Relaxed crystal structures

TaReB (Ima2), relaxed in r2SCAN:
{"group": "Ima2", "cell": {"a": 4.759, "b": 5.588, "c": 5.63}, "sites": [["Ta", "4b", 0.25, 0.1656, 0.664], ["Re", "4b", 0.25, 0.8227, 0.3245], ["B", "4a", 0, 0, -0.0003]]}

TaReB (Pmma), relaxed in r2SCAN:
{"group": "Pmma", "cell": {"a": 11.047, "b": 3.149, "c": 6.449}, "sites": [["Ta", "2e", 0.25, 0, 0.1496], ["Ta", "4i", 0.046, 0, 0.7759], ["Re", "2f", 0.25, 0.5, 0.8049], ["Re", "4j", 0.1217, 0.5, 0.4265], ["B", "2e", 0.25, 0, 0.5507], ["B", "4j", 0.0886, 0.5, 0.0562]]}

TaIrB2 (P-6m2), relaxed in PBEsol:
{"group": "P-6m2", "cell": {"a": 2.967, "c": 5.991}, "sites": [["Ta", "1a", 0, 0, 0], ["Ir", "1b", 0, 0, 0.5], ["B", "2h", "1/3", "2/3", 0.2772]]}

TaWReBe (F-43m), relaxed in r2SCAN:
{"group": "F-43m", "cell": {"a": 6.153}, "sites": [["Be", "4a", 0, 0, 0], ["Ta", "4b", 0.5, 0.5, 0.5], ["Re", "4c", 0.25, 0.25, 0.25], ["W", "4d", 0.75, 0.75, 0.75]]}

Ta2IrB2 (P4/mbm), relaxed in r2SCAN:
{"group": "P4/mbm", "cell": {"a": 5.726, "c": 3.638}, "sites": [["Ta", "4h", 0.1733, 0.6733, 0.5], ["Ir", "2a", 0, 0, 0], ["B", "4g", 0.3838, 0.8838, 0]]}

Ta3Re2B2 (Cmmm), relaxed in r2SCAN:
{"group": "Cmmm", "cell": {"a": 3.153, "b": 17.982, "c": 3.242}, "sites": [["Ta", "2a", 0, 0, 0], ["Ta", "4i", 0, 0.1786, 0], ["Re", "4j", 0, 0.4131, 0.5], ["B", "4j", 0, 0.2775, 0.5]]}

HfTa2ReOsB2 (Amm2), relaxed in r2SCAN:
{"group": "Amm2", "cell": {"a": 3.268, "b": 3.163, "c": 18.135}, "sites": [["Hf", "2a", 0, 0, 0], ["Ta", "2a", 0, 0, 0.1812], ["Ta", "2a", 0, 0, 0.8223], ["Re", "2b", 0.5, 0, 0.4105], ["Os", "2b", 0.5, 0, 0.5913], ["B", "2b", 0.5, 0, 0.2775], ["B", "2b", 0.5, 0, 0.7242]]}

Ta7Re4B4 (Immm), relaxed in r2SCAN:
{"group": "Immm", "cell": {"a": 3.167, "b": 39.415, "c": 3.231}, "sites": [["Ta", "2a", 0, 0, 0], ["Ta", "4g", 0, 0.0806, 0], ["Ta", "4g", 0, 0.1621, 0], ["Ta", "4h", 0, 0.2732, 0.5], ["Re", "4g", 0, 0.4596, 0], ["Re", "4g", 0, 0.3795, 0], ["B", "4g", 0, 0.3177, 0], ["B", "4h", 0, 0.2079, 0.5]]}

TaW2B (Cmcm), relaxed in r2SCAN:
{"group": "Cmcm", "cell": {"a": 3.227, "b": 21.26, "c": 3.169}, "sites": [["Ta", "4c", 0, 0.0605, 0.25], ["W", "4c", 0, 0.3591, 0.25], ["W", "4c", 0, 0.2123, 0.25], ["B", "4c", 0, 0.4758, 0.25]]}

Ta2W2B (Cmcm), relaxed in r2SCAN:
{"group": "Cmcm", "cell": {"a": 3.24, "b": 27.953, "c": 3.184}, "sites": [["Ta", "4c", 0, 0.0466, 0.25], ["W", "4c", 0, 0.3938, 0.25], ["Ta", "4c", 0, 0.1633, 0.25], ["W", "4c", 0, 0.2773, 0.25], ["B", "4c", 0, 0.4817, 0.25]]}

Ta4W2ReB2 (Cmmm), relaxed in r2SCAN:
{"group": "Cmmm", "cell": {"a": 3.184, "b": 24.681, "c": 3.236}, "sites": [["Re", "2a", 0, 0, 0], ["Ta", "4j", 0, 0.4357, 0.5], ["W", "4i", 0, 0.13, 0], ["Ta", "4j", 0, 0.3028, 0.5], ["B", "4i", 0, 0.2292, 0]]}

TaW2B (Cmcm), relaxed in PBEsol:
{"group": "Cmcm", "cell": {"a": 3.211, "b": 21.18, "c": 3.155}, "sites": [["Ta", "4c", 0, 0.0605, 0.25], ["W", "4c", 0, 0.3591, 0.25], ["W", "4c", 0, 0.2124, 0.25], ["B", "4c", 0, 0.4758, 0.25]]}

TaW2B (Pmmn), relaxed in r2SCAN:
{"group": "Pmmn", "origin": 2, "cell": {"a": 3.221, "b": 3.167, "c": 21.292}, "sites": [["Ta", "2a", 0.25, 0.25, 0.0426], ["Ta", "2b", 0.25, 0.75, 0.1627], ["B", "2a", 0.25, 0.25, 0.9222], ["B", "2b", 0.25, 0.75, 0.8737], ["W", "2b", 0.25, 0.75, 0.757], ["W", "2b", 0.25, 0.75, 0.3144], ["W", "2b", 0.25, 0.75, 0.6106], ["W", "2b", 0.25, 0.75, 0.4625]]}

TaW2B (Cmcm), relaxed in r2SCAN:
{"group": "Cmcm", "cell": {"a": 3.225, "b": 9.291, "c": 7.385}, "sites": [["Ta", "4c", 0, 0.451, 0.25], ["W", "8f", 0, 0.1492, 0.0572], ["B", "4c", 0, 0.741, 0.25]]}

TaW2B (I41/amd), relaxed in r2SCAN:
{"group": "I4_1/amd", "origin": 2, "cell": {"a": 3.197, "c": 42.551}, "sites": [["Ta", "8e", 0, 0.25, 0.5303], ["W", "8e", 0, 0.25, 0.0704], ["W", "8e", 0, 0.25, 0.6062], ["B", "8e", 0, 0.25, 0.0121]]}
